Relaxed structures from a DFT study of Pd on Mo's site in free-standing monolayer 2H-MoS2

They can include metastable forms and reference structures, such as a clean host or a free molecule. Learned potentials proposed many of the starting structures, and made any amorphous part.

A slab (Mo35PdS72, charge +2), relaxed in HSE06:
108
Lattice="18.902 0 0 -9.451 16.3696 0 0 0 19" pbc="T T F"
S 7.621 15.313 7.787
S 6.229 12.661 7.941
S 4.629 15.435 7.942
S 6.305 1.831 8.03
S 9.449 1.827 8.001
S 12.597 1.829 7.977
S 15.784 1.827 7.969
S 4.737 4.546 8.03
S -1.559 4.574 8.02
S 1.592 4.563 8.039
S 7.881 4.551 8.007
S 11.028 4.553 7.991
S 14.182 4.552 7.989
S -3.149 7.278 8.005
S 0.003 7.279 8.016
S 3.153 7.272 8.015
S 6.305 7.271 8.001
S 9.457 7.275 7.992
S 12.604 7.277 7.992
S -4.723 10.004 8.004
S -1.581 10.001 8.008
S 1.561 9.992 8.002
S 4.708 9.98 7.988
S 7.881 9.996 7.977
S 11.032 10.007 7.989
S -6.269 12.734 8.02
S -3.147 12.734 8.016
S -0.017 12.727 8.001
S 3.105 12.706 7.971
S 9.473 12.757 7.968
S -4.704 15.468 8.038
S -1.578 15.465 8.014
S 1.546 15.458 7.987
S 0.014 1.846 8.103
S 3.157 1.824 8.081
S -7.846 15.461 8.103
Mo 7.799 13.629 9.433
Mo 6.251 16.31 9.435
Mo 12.576 0.003 9.524
Mo 11.033 2.734 9.54
Mo 14.185 2.721 9.523
Mo 9.46 5.463 9.547
Mo 12.605 5.457 9.541
Mo 7.883 8.19 9.54
Mo 11.028 8.189 9.541
Mo 14.172 8.183 9.549
Mo 3.139 10.906 9.54
Mo 6.29 10.891 9.524
Mo 9.447 10.925 9.523
Mo 1.562 13.637 9.54
Mo 4.685 13.619 9.499
Mo 6.322 0.01 9.58
Mo 9.452 0.006 9.552
Mo 4.748 2.742 9.597
Mo 7.89 2.738 9.563
Mo -1.563 2.776 9.576
Mo 1.593 2.795 9.632
Mo 0.01 5.476 9.58
Mo 3.169 5.472 9.58
Mo 6.315 5.465 9.564
Mo 15.747 5.459 9.555
Mo -1.578 8.187 9.56
Mo 1.576 8.188 9.563
Mo 4.731 8.184 9.553
Mo -3.151 10.911 9.56
Mo -0.006 10.911 9.555
Mo 12.6 10.909 9.554
Mo -7.829 13.629 9.575
Mo -4.704 13.641 9.58
Mo -1.573 13.642 9.563
Mo -6.235 16.353 9.632
Pd 0.328 0.191 9.77
S 15.758 1.765 11.049
S 6.277 12.725 11.038
S 9.407 12.766 11.048
S 4.706 15.445 11.038
S 7.823 15.431 10.962
S 6.336 1.833 11.131
S 9.472 1.827 11.102
S 12.612 1.819 11.08
S 14.171 4.53 11.089
S -1.589 4.585 11.123
S 4.754 4.572 11.131
S 7.898 4.56 11.108
S 11.035 4.55 11.093
S -3.161 7.278 11.104
S -0.002 7.298 11.12
S 3.164 7.298 11.117
S 6.318 7.291 11.103
S 9.457 7.283 11.093
S 12.596 7.273 11.094
S -4.729 9.994 11.104
S -1.577 10.003 11.109
S 1.575 10.01 11.104
S 4.724 10.006 11.091
S 7.881 10.014 11.08
S 11.008 10.009 11.089
S -6.276 12.703 11.123
S -3.133 12.721 11.12
S 0.004 12.73 11.104
S 3.141 12.728 11.082
S -1.55 15.462 11.116
S 1.576 15.459 11.091
S 3.191 1.843 11.165
S 0.009 1.976 11.213
S 1.599 4.618 11.155
S -7.737 15.391 11.212
S -4.653 15.447 11.154

A slab (Mo35PdS72, charge +1, net moment 1 μB), relaxed in HSE06:
108
Lattice="18.902 0 0 -9.451 16.3696 0 0 0 19" pbc="T T F"
S 7.674 15.318 7.784
S 3.113 12.71 7.948
S 6.243 12.658 7.913
S 9.472 12.704 7.94
S 4.653 15.432 7.921
S 6.296 1.824 8.005
S 9.451 1.819 7.977
S 12.609 1.819 7.955
S 15.807 1.823 7.955
S 4.733 4.543 8.006
S 7.88 4.54 7.983
S 11.034 4.541 7.968
S 14.19 4.542 7.966
S -1.557 4.593 7.997
S 1.597 4.593 8.013
S -3.148 7.284 7.977
S 0.003 7.295 7.989
S 3.154 7.282 7.988
S 6.303 7.262 7.976
S 9.458 7.26 7.966
S 12.609 7.265 7.967
S -4.723 10.002 7.976
S -1.582 10.009 7.981
S 1.562 10.001 7.975
S 4.708 9.981 7.96
S 7.874 9.975 7.951
S 11.04 9.986 7.963
S -6.284 12.729 7.984
S -3.156 12.737 7.991
S -0.018 12.731 7.975
S -4.728 15.466 8.011
S -1.585 15.464 7.989
S 1.553 15.456 7.964
S 3.142 1.824 8.06
S 0.026 1.921 8.064
S -7.92 15.47 8.101
Mo 7.831 13.581 9.416
Mo 6.289 16.292 9.412
Mo 9.451 0.001 9.527
Mo 7.888 2.728 9.538
Mo 11.039 2.723 9.515
Mo 14.196 2.71 9.501
Mo 9.462 5.449 9.521
Mo 12.612 5.446 9.516
Mo -3.153 5.469 9.529
Mo 6.313 5.457 9.538
Mo -1.578 8.197 9.533
Mo 1.577 8.199 9.537
Mo 4.731 8.186 9.526
Mo 7.882 8.173 9.514
Mo 11.032 8.171 9.514
Mo 14.175 8.183 9.522
Mo -3.155 10.913 9.532
Mo -0.007 10.917 9.528
Mo 3.142 10.908 9.514
Mo 6.287 10.883 9.498
Mo 9.447 10.89 9.497
Mo 12.604 10.901 9.526
Mo -1.578 13.642 9.535
Mo 1.565 13.636 9.514
Mo 4.698 13.616 9.474
Mo 11.038 13.577 9.545
Mo 3.137 16.366 9.5
Mo 6.308 0.004 9.553
Mo 4.741 2.739 9.571
Mo -1.554 2.798 9.557
Mo 1.591 2.834 9.611
Mo 0.012 5.501 9.556
Mo 3.172 5.486 9.555
Mo -4.721 13.641 9.551
Mo -6.261 16.342 9.6
Pd 0.341 0.312 9.735
S 7.883 15.433 10.916
S 15.78 1.759 11.022
S 6.286 12.717 11.018
S 9.404 12.713 11.029
S 4.73 15.44 11.012
S 3.179 1.838 11.135
S 6.327 1.825 11.103
S 9.473 1.819 11.076
S 12.622 1.809 11.055
S 7.897 4.55 11.081
S 11.04 4.539 11.066
S 14.18 4.523 11.062
S -1.589 4.609 11.098
S 4.751 4.568 11.105
S 1.604 4.651 11.133
S -3.16 7.286 11.078
S -0.002 7.317 11.096
S 3.165 7.31 11.091
S 6.315 7.282 11.075
S 9.459 7.269 11.065
S 12.602 7.263 11.067
S -4.729 9.994 11.076
S -1.579 10.012 11.082
S 1.575 10.019 11.078
S 4.724 10.007 11.066
S 7.873 9.993 11.053
S 11.017 9.988 11.061
S -6.291 12.7 11.099
S -3.144 12.724 11.089
S 0.002 12.734 11.077
S 3.148 12.73 11.054
S -4.68 15.444 11.123
S -1.559 15.459 11.088
S 1.581 15.456 11.064
S 0.012 2.054 11.216
S -7.802 15.399 11.159

A slab (Mo35PdS72, charge +1, net moment 1 μB), relaxed in HSE06:
108
Lattice="18.902 0 0 -9.451 16.3696 0 0 0 19" pbc="T T F"
S 7.671 15.317 7.784
S 3.112 12.709 7.947
S 6.242 12.657 7.913
S 9.471 12.704 7.941
S 4.652 15.431 7.92
S 6.294 1.824 8.006
S 9.45 1.818 7.977
S 12.608 1.818 7.954
S 15.807 1.822 7.954
S 4.732 4.542 8.007
S 7.879 4.539 7.983
S 11.033 4.54 7.967
S 14.189 4.541 7.966
S -1.557 4.593 7.998
S 1.596 4.593 8.014
S -3.149 7.283 7.977
S 0.003 7.294 7.989
S 3.153 7.281 7.988
S 6.301 7.261 7.977
S 9.457 7.259 7.966
S 12.608 7.264 7.967
S -4.724 10.002 7.976
S -1.583 10.008 7.98
S 1.561 10 7.975
S 4.707 9.979 7.96
S 7.873 9.975 7.951
S 11.038 9.985 7.963
S -6.286 12.729 7.985
S -3.158 12.737 7.991
S -0.019 12.73 7.975
S -4.731 15.466 8.012
S -1.587 15.464 7.989
S 1.551 15.455 7.964
S 3.14 1.824 8.062
S 0.026 1.923 8.064
S -7.924 15.47 8.102
Mo 7.829 13.58 9.417
Mo 6.288 16.29 9.411
Mo 9.45 0 9.526
Mo 7.887 2.727 9.538
Mo 11.039 2.722 9.515
Mo 14.196 2.709 9.5
Mo 9.462 5.448 9.521
Mo 12.611 5.445 9.515
Mo -3.154 5.468 9.528
Mo 6.312 5.456 9.539
Mo -1.579 8.196 9.533
Mo 1.576 8.199 9.537
Mo 4.73 8.185 9.527
Mo 7.881 8.172 9.514
Mo 11.031 8.171 9.514
Mo 14.174 8.182 9.522
Mo -3.156 10.912 9.532
Mo -0.008 10.916 9.527
Mo 3.14 10.907 9.513
Mo 6.286 10.882 9.497
Mo 9.446 10.889 9.497
Mo 12.602 10.901 9.526
Mo -1.579 13.642 9.535
Mo 1.564 13.635 9.513
Mo 4.696 13.615 9.474
Mo 11.036 13.577 9.546
Mo 3.136 16.365 9.5
Mo 6.306 0.003 9.553
Mo 4.74 2.738 9.573
Mo -1.554 2.797 9.557
Mo 1.59 2.834 9.612
Mo 0.011 5.5 9.556
Mo 3.172 5.486 9.557
Mo -4.723 13.64 9.551
Mo -6.264 16.342 9.601
Pd 0.338 0.312 9.735
S 7.88 15.431 10.918
S 15.779 1.758 11.022
S 6.284 12.715 11.017
S 9.403 12.712 11.03
S 4.728 15.439 11.011
S 3.177 1.837 11.136
S 6.327 1.824 11.103
S 9.472 1.818 11.075
S 12.621 1.808 11.055
S 7.896 4.549 11.082
S 11.039 4.538 11.066
S 14.179 4.521 11.062
S -1.59 4.609 11.098
S 4.75 4.568 11.106
S 1.603 4.652 11.134
S -3.161 7.285 11.077
S -0.003 7.316 11.096
S 3.164 7.31 11.092
S 6.314 7.281 11.076
S 9.459 7.268 11.065
S 12.601 7.262 11.066
S -4.73 9.993 11.076
S -1.581 10.012 11.081
S 1.574 10.019 11.077
S 4.723 10.006 11.065
S 7.872 9.992 11.053
S 11.016 9.987 11.06
S -6.292 12.699 11.1
S -3.145 12.723 11.088
S 0.001 12.733 11.076
S 3.146 12.729 11.053
S -4.682 15.443 11.124
S -1.56 15.459 11.087
S 1.58 15.455 11.063
S 0.01 2.053 11.216
S -7.806 15.398 11.159

A slab (Mo35PdS72, charge -2), relaxed in HSE06:
108
Lattice="18.902 0 0 -9.451 16.3696 0 0 0 19" pbc="T T F"
S 7.767 15.397 7.805
S 12.583 1.821 7.95
S 15.74 1.861 7.946
S 4.714 9.994 7.949
S 7.869 9.986 7.949
S 3.133 12.722 7.937
S 6.283 12.705 7.91
S 9.481 12.7 7.945
S 1.561 15.455 7.949
S 4.693 15.459 7.911
S 6.273 1.813 8.004
S 9.433 1.816 7.969
S 4.707 4.526 8.005
S 7.861 4.538 7.978
S 11.019 4.548 7.963
S -1.575 4.597 7.972
S 1.565 4.564 8.011
S 14.177 4.569 7.966
S -3.145 7.294 7.965
S 0.001 7.286 7.984
S 3.144 7.275 7.979
S 6.289 7.261 7.969
S 9.448 7.269 7.963
S 12.604 7.277 7.963
S -4.706 9.999 7.965
S -1.569 10.007 7.967
S 1.57 10.001 7.961
S 11.046 9.993 7.965
S -6.257 12.707 7.971
S -3.141 12.727 7.983
S -0.005 12.728 7.961
S -4.715 15.443 8.01
S -1.579 15.455 7.979
S -0.05 1.82 8.143
S 3.105 1.793 8.08
S -7.899 15.416 8.143
Mo 15.721 0.024 9.417
Mo 7.881 13.603 9.416
Mo 7.868 2.722 9.529
Mo 11.014 2.727 9.505
Mo 14.155 2.734 9.496
Mo -3.149 5.495 9.521
Mo 3.148 5.478 9.547
Mo 6.292 5.453 9.529
Mo 9.446 5.453 9.512
Mo 12.596 5.461 9.508
Mo -4.719 8.188 9.513
Mo -1.575 8.201 9.522
Mo 1.575 8.2 9.524
Mo 4.722 8.19 9.514
Mo 7.869 8.175 9.505
Mo 11.028 8.178 9.508
Mo -6.266 10.895 9.521
Mo -3.136 10.904 9.522
Mo 0.005 10.916 9.513
Mo 3.146 10.913 9.498
Mo 6.284 10.907 9.487
Mo 9.445 10.891 9.496
Mo -1.562 13.633 9.524
Mo 1.573 13.637 9.498
Mo 4.719 13.637 9.46
Mo -3.133 16.357 9.547
Mo 0.003 16.364 9.514
Mo 3.137 16.358 9.487
Mo 4.717 2.723 9.571
Mo 1.546 2.828 9.617
Mo 17.223 2.838 9.557
Mo -0.005 5.492 9.551
Mo 11.069 13.496 9.556
Mo -4.697 13.619 9.551
Mo -6.228 16.294 9.617
Pd 0.501 0.289 9.772
S 7.983 15.523 10.875
S 12.59 1.808 11.041
S 15.703 1.784 11.031
S 4.725 10.019 11.049
S 7.861 9.999 11.041
S 3.165 12.74 11.033
S 9.396 12.708 11.03
S 6.314 12.755 10.999
S 1.588 15.452 11.049
S 4.752 15.46 10.999
S 3.15 1.819 11.131
S 6.312 1.813 11.093
S 9.456 1.814 11.062
S 7.878 4.548 11.068
S 11.024 4.544 11.053
S -1.61 4.622 11.117
S 1.578 4.639 11.13
S 4.727 4.56 11.094
S 14.167 4.551 11.051
S -3.155 7.299 11.071
S -0.003 7.314 11.082
S 3.156 7.308 11.077
S 6.299 7.282 11.062
S 9.448 7.275 11.053
S 12.599 7.274 11.056
S -4.708 9.988 11.071
S -1.562 10.011 11.071
S 1.583 10.021 11.062
S 11.025 9.994 11.051
S -6.253 12.665 11.117
S -3.118 12.71 11.081
S 0.019 12.73 11.062
S -4.644 15.416 11.13
S -1.545 15.448 11.077
S -0.051 2.012 11.195
S -7.733 15.319 11.195

A slab (Mo35PdS72, charge +2), relaxed in rev-vdW-DF2:
108
Lattice="19.0201 0 0 -9.5101 16.4719 0 0 0 19" pbc="T T F"
S 7.681 15.416 7.766
S 15.878 1.841 7.941
S 6.277 12.742 7.92
S 3.129 12.788 7.948
S 9.533 12.83 7.941
S 4.663 15.537 7.92
S 6.343 1.841 8.006
S 9.507 1.837 7.978
S 12.675 1.84 7.953
S -1.569 4.596 7.999
S 1.601 4.583 8.017
S 4.766 4.573 8.006
S 7.929 4.578 7.983
S 11.096 4.581 7.968
S 14.268 4.581 7.965
S -3.17 7.321 7.981
S 0.002 7.32 7.993
S 3.172 7.314 7.992
S 6.344 7.315 7.978
S 9.515 7.319 7.968
S 12.681 7.322 7.968
S 4.739 10.043 7.964
S -4.754 10.066 7.981
S -1.591 10.063 7.985
S 1.572 10.054 7.979
S 7.931 10.057 7.953
S 11.101 10.066 7.965
S -6.314 12.816 7.999
S -3.17 12.814 7.994
S -0.017 12.806 7.979
S -4.74 15.567 8.017
S -1.59 15.562 7.992
S 1.557 15.554 7.964
S 0.014 1.845 8.081
S 3.177 1.834 8.057
S -7.905 15.561 8.082
Mo 7.865 13.719 9.428
Mo 6.303 16.423 9.428
Mo 9.511 0.006 9.55
Mo 12.655 0.005 9.522
Mo 14.272 2.737 9.52
Mo 11.101 2.751 9.537
Mo 9.518 5.496 9.544
Mo 12.682 5.491 9.538
Mo 4.761 8.234 9.55
Mo 7.933 8.238 9.537
Mo 11.096 8.238 9.538
Mo 14.259 8.233 9.546
Mo 3.161 10.974 9.537
Mo 6.332 10.957 9.522
Mo 9.507 10.992 9.52
Mo 1.575 13.723 9.537
Mo 4.721 13.707 9.494
Mo 6.359 0.011 9.578
Mo -1.579 2.779 9.572
Mo 1.605 2.801 9.63
Mo 4.778 2.758 9.594
Mo 7.939 2.754 9.561
Mo 0.01 5.505 9.577
Mo 3.189 5.501 9.578
Mo 6.355 5.498 9.561
Mo 15.842 5.49 9.551
Mo -1.589 8.235 9.557
Mo 1.586 8.236 9.56
Mo -3.173 10.978 9.557
Mo -0.006 10.978 9.552
Mo 12.676 10.975 9.551
Mo -7.893 13.714 9.572
Mo -4.738 13.728 9.577
Mo -1.585 13.728 9.56
Mo -6.281 16.461 9.63
Pd 0.307 0.177 9.778
S 7.878 15.529 10.986
S 6.375 1.843 11.149
S 9.53 1.838 11.12
S 12.689 1.83 11.098
S 15.852 1.777 11.068
S -1.6 4.606 11.137
S 4.784 4.599 11.149
S 7.946 4.588 11.126
S 11.103 4.578 11.11
S 14.258 4.559 11.106
S -3.182 7.321 11.121
S -0.003 7.339 11.137
S 3.183 7.341 11.134
S 6.357 7.335 11.12
S 9.516 7.326 11.11
S 12.674 7.317 11.111
S -4.761 10.056 11.121
S -1.588 10.065 11.126
S 1.586 10.071 11.121
S 4.755 10.069 11.109
S 7.93 10.074 11.098
S 11.077 10.068 11.106
S -6.321 12.783 11.138
S -3.156 12.8 11.137
S 0.005 12.81 11.121
S 3.167 12.81 11.098
S 6.325 12.808 11.051
S 9.465 12.84 11.068
S 4.744 15.546 11.051
S -1.561 15.558 11.134
S 1.587 15.555 11.109
S 3.212 1.854 11.185
S 0.004 1.985 11.234
S 1.608 4.64 11.172
S -7.789 15.483 11.234
S -4.687 15.544 11.172

A slab (Mo35PdS72, charge +1, net moment 1 μB), relaxed in rev-vdW-DF2:
108
Lattice="19.0201 0 0 -9.5101 16.4719 0 0 0 19" pbc="T T F"
S 7.73 15.432 7.77
S 12.676 1.835 7.931
S 15.882 1.848 7.923
S 11.097 4.577 7.946
S 14.27 4.579 7.944
S 9.514 7.314 7.945
S 12.683 7.318 7.945
S 4.737 10.045 7.939
S 7.924 10.048 7.928
S 11.103 10.058 7.942
S 6.284 12.745 7.89
S 3.133 12.791 7.924
S 9.535 12.802 7.916
S 4.676 15.537 7.894
S 1.559 15.553 7.94
S 3.166 1.835 8.041
S 6.337 1.839 7.984
S 9.506 1.834 7.955
S -1.569 4.605 7.977
S 1.602 4.603 7.994
S 4.762 4.573 7.985
S 7.927 4.574 7.962
S -3.169 7.325 7.957
S 0.001 7.329 7.97
S 3.171 7.322 7.968
S 6.341 7.312 7.955
S -4.754 10.066 7.955
S -1.592 10.066 7.96
S 1.571 10.059 7.954
S -6.319 12.813 7.969
S -3.173 12.814 7.969
S -0.017 12.808 7.954
S -4.746 15.564 7.991
S -1.592 15.561 7.968
S 0.019 1.888 8.051
S -7.925 15.56 8.065
Mo 7.879 13.697 9.408
Mo 6.317 16.421 9.403
Mo 9.511 0.003 9.525
Mo 12.66 0 9.497
Mo 7.936 2.75 9.537
Mo 11.102 2.746 9.513
Mo 14.271 2.734 9.497
Mo 6.352 5.496 9.537
Mo 9.518 5.491 9.52
Mo 12.684 5.488 9.514
Mo 15.843 5.497 9.527
Mo -1.59 8.241 9.533
Mo 1.585 8.244 9.537
Mo 4.759 8.238 9.525
Mo 7.93 8.233 9.512
Mo 11.098 8.231 9.513
Mo 14.26 8.234 9.522
Mo -3.174 10.979 9.531
Mo -0.007 10.982 9.527
Mo 3.161 10.977 9.511
Mo 6.328 10.958 9.495
Mo 9.503 10.973 9.495
Mo 12.679 10.974 9.525
Mo -1.585 13.727 9.535
Mo 1.575 13.722 9.511
Mo 4.728 13.708 9.468
Mo 11.11 13.678 9.543
Mo 6.355 0.007 9.553
Mo -1.591 2.792 9.552
Mo 1.599 2.831 9.61
Mo 4.773 2.758 9.572
Mo 0.01 5.519 9.556
Mo 3.189 5.512 9.555
Mo -4.743 13.726 9.551
Mo -6.286 16.448 9.604
Pd 0.374 0.265 9.743
S 7.937 15.55 10.923
S 15.855 1.779 11.044
S 6.329 12.808 11.03
S 9.466 12.813 11.047
S 4.757 15.545 11.026
S 6.37 1.839 11.123
S 9.529 1.833 11.094
S 12.69 1.824 11.073
S -1.602 4.617 11.115
S 4.78 4.599 11.125
S 7.944 4.584 11.101
S 11.103 4.574 11.085
S 14.26 4.557 11.081
S -3.182 7.326 11.097
S 6.353 7.333 11.095
S 9.515 7.322 11.085
S 12.676 7.315 11.086
S -0.004 7.351 11.114
S 3.183 7.35 11.11
S -4.761 10.057 11.095
S -1.589 10.07 11.1
S 1.585 10.078 11.096
S 4.754 10.073 11.083
S 7.922 10.066 11.072
S 11.079 10.061 11.079
S -6.328 12.783 11.114
S -3.159 12.801 11.109
S 0.005 12.812 11.095
S 3.17 12.812 11.07
S -4.694 15.54 11.146
S -1.564 15.556 11.108
S 1.59 15.553 11.082
S 3.203 1.851 11.156
S 0.005 2.029 11.23
S 1.609 4.662 11.152
S -7.805 15.479 11.204

A slab (Mo35PdS72, net moment 2 μB), relaxed in rev-vdW-DF2:
108
Lattice="19.0201 0 0 -9.5101 16.4719 0 0 0 19" pbc="T T F"
S 7.757 15.46 7.787
S 12.67 1.836 7.939
S 15.861 1.855 7.934
S 4.742 10.051 7.946
S 7.925 10.055 7.939
S 3.141 12.795 7.932
S 6.299 12.766 7.905
S 9.537 12.808 7.935
S 4.694 15.544 7.905
S 1.565 15.553 7.946
S 3.15 1.819 8.047
S 6.328 1.832 7.989
S 9.5 1.831 7.96
S -1.578 4.617 7.966
S 1.587 4.589 7.997
S 4.751 4.564 7.989
S 7.919 4.572 7.967
S 11.091 4.578 7.952
S 14.265 4.588 7.95
S -3.169 7.332 7.959
S 0.002 7.329 7.973
S 3.168 7.318 7.971
S 6.336 7.312 7.96
S 9.51 7.316 7.952
S 12.681 7.322 7.952
S -4.745 10.062 7.959
S -1.585 10.067 7.962
S 1.577 10.06 7.958
S 11.106 10.06 7.951
S -6.301 12.797 7.967
S -3.162 12.809 7.974
S -0.009 12.807 7.958
S -4.742 15.551 7.997
S -1.588 15.556 7.971
S -0.022 1.849 8.079
S -7.92 15.528 8.08
Mo 7.892 13.707 9.425
Mo 6.306 16.452 9.424
Mo 9.511 0 9.529
Mo 7.927 2.746 9.54
Mo 11.093 2.746 9.518
Mo 14.257 2.747 9.505
Mo -3.177 5.51 9.531
Mo 6.342 5.492 9.54
Mo 9.511 5.491 9.524
Mo 12.678 5.493 9.519
Mo -4.756 8.236 9.526
Mo -1.587 8.244 9.535
Mo 1.586 8.244 9.538
Mo 4.756 8.237 9.529
Mo 7.925 8.234 9.518
Mo 11.096 8.233 9.519
Mo -6.327 10.966 9.531
Mo -3.164 10.975 9.535
Mo 0 10.981 9.53
Mo 3.164 10.978 9.516
Mo 6.329 10.967 9.504
Mo 9.508 10.974 9.506
Mo -1.578 13.723 9.538
Mo 1.579 13.723 9.516
Mo 4.734 13.714 9.479
Mo 3.152 16.47 9.504
Mo 6.357 -0.001 9.556
Mo 4.76 2.748 9.574
Mo -1.63 2.827 9.558
Mo 1.577 2.818 9.61
Mo 0 5.517 9.557
Mo 3.177 5.506 9.556
Mo -7.877 13.647 9.559
Mo -4.732 13.713 9.558
Mo -6.281 16.428 9.61
Pd 0.419 0.242 9.747
S 6.337 12.821 11.038
S 4.762 15.55 11.038
S 7.941 15.566 10.959
S 6.36 1.833 11.124
S 9.522 1.831 11.097
S 12.681 1.826 11.078
S 15.832 1.789 11.054
S -1.61 4.634 11.132
S 4.768 4.591 11.124
S 7.935 4.581 11.102
S 11.097 4.575 11.088
S 14.256 4.57 11.085
S -3.179 7.333 11.101
S -0.003 7.35 11.114
S 3.178 7.345 11.11
S 6.347 7.33 11.097
S 9.51 7.323 11.088
S 12.675 7.318 11.09
S -4.749 10.052 11.101
S -1.581 10.069 11.104
S 1.589 10.077 11.099
S 4.755 10.074 11.087
S 7.922 10.069 11.078
S 11.085 10.061 11.086
S -6.302 12.761 11.133
S -3.146 12.794 11.114
S 0.011 12.809 11.099
S 3.174 12.814 11.076
S 9.466 12.816 11.055
S -1.56 15.552 11.111
S 1.592 15.553 11.087
S 3.186 1.839 11.155
S -0.03 2 11.213
S 1.595 4.648 11.15
S -7.792 15.447 11.213
S -4.686 15.53 11.151

A slab (Mo35PdS72, charge -1, net moment 1 μB), relaxed in rev-vdW-DF2:
108
Lattice="19.0201 0 0 -9.5101 16.4719 0 0 0 19" pbc="T T F"
S 7.797 15.481 7.79
S 9.498 1.828 7.944
S 12.665 1.833 7.922
S 15.85 1.865 7.916
S -1.581 4.618 7.949
S 11.09 4.577 7.937
S 14.265 4.59 7.936
S -3.168 7.334 7.942
S 6.332 7.311 7.944
S 9.509 7.315 7.937
S 12.682 7.322 7.936
S -4.743 10.062 7.941
S -1.584 10.068 7.945
S 1.577 10.063 7.94
S 4.741 10.054 7.927
S 7.919 10.051 7.922
S 11.108 10.057 7.936
S -6.304 12.794 7.949
S -0.008 12.807 7.94
S 3.147 12.798 7.915
S 6.31 12.772 7.887
S 9.54 12.79 7.915
S 4.706 15.549 7.887
S 1.567 15.551 7.927
S 3.14 1.814 8.042
S 6.323 1.828 7.975
S 1.583 4.597 7.98
S 4.745 4.562 7.975
S 7.916 4.57 7.952
S 0 7.331 7.958
S 3.166 7.322 7.954
S -3.163 12.807 7.958
S -4.74 15.546 7.98
S -1.588 15.553 7.954
S -0.028 1.855 8.078
S -7.926 15.523 8.081
Mo 7.912 13.704 9.409
Mo 6.317 16.468 9.408
Mo 7.924 2.743 9.523
Mo 11.09 2.744 9.501
Mo 14.25 2.746 9.489
Mo 17.362 2.832 9.543
Mo -3.173 5.515 9.515
Mo -0.002 5.522 9.542
Mo 3.174 5.512 9.54
Mo 6.337 5.491 9.523
Mo 9.509 5.489 9.508
Mo 12.678 5.493 9.503
Mo -4.754 8.237 9.509
Mo -1.588 8.247 9.518
Mo 1.584 8.248 9.521
Mo 4.753 8.24 9.511
Mo 7.922 8.231 9.501
Mo 11.097 8.231 9.503
Mo -6.321 10.966 9.514
Mo -3.162 10.974 9.518
Mo 0 10.982 9.512
Mo 3.164 10.98 9.498
Mo 6.325 10.97 9.485
Mo 9.503 10.965 9.488
Mo 11.129 13.618 9.542
Mo -4.731 13.71 9.542
Mo -1.576 13.72 9.521
Mo 1.581 13.722 9.498
Mo 4.74 13.718 9.459
Mo -3.151 16.465 9.54
Mo 0.002 16.468 9.511
Mo 3.153 16.465 9.485
Mo 4.756 2.746 9.56
Mo 1.568 2.838 9.601
Mo -6.272 16.412 9.6
Pd 0.487 0.286 9.736
S 7.998 15.597 10.902
S 15.821 1.794 11.042
S 6.346 12.828 11.018
S 9.464 12.8 11.043
S 4.773 15.553 11.018
S 3.18 1.836 11.139
S 6.357 1.83 11.107
S 9.519 1.827 11.079
S 12.676 1.822 11.06
S -1.612 4.634 11.12
S 4.763 4.591 11.107
S 7.932 4.579 11.084
S 11.096 4.573 11.07
S 14.256 4.571 11.068
S 1.593 4.662 11.139
S -3.178 7.335 11.085
S 6.342 7.33 11.079
S 9.509 7.322 11.07
S 12.677 7.318 11.073
S -0.004 7.354 11.097
S 3.176 7.35 11.094
S -4.747 10.052 11.085
S -1.579 10.07 11.087
S 1.59 10.08 11.081
S 4.754 10.079 11.069
S 7.915 10.065 11.06
S 11.086 10.059 11.067
S -6.306 12.76 11.119
S -3.145 12.792 11.097
S 0.014 12.809 11.081
S 3.179 12.817 11.055
S -4.679 15.522 11.139
S -1.558 15.548 11.093
S 1.595 15.55 11.069
S -0.031 2.022 11.21
S -7.782 15.436 11.207
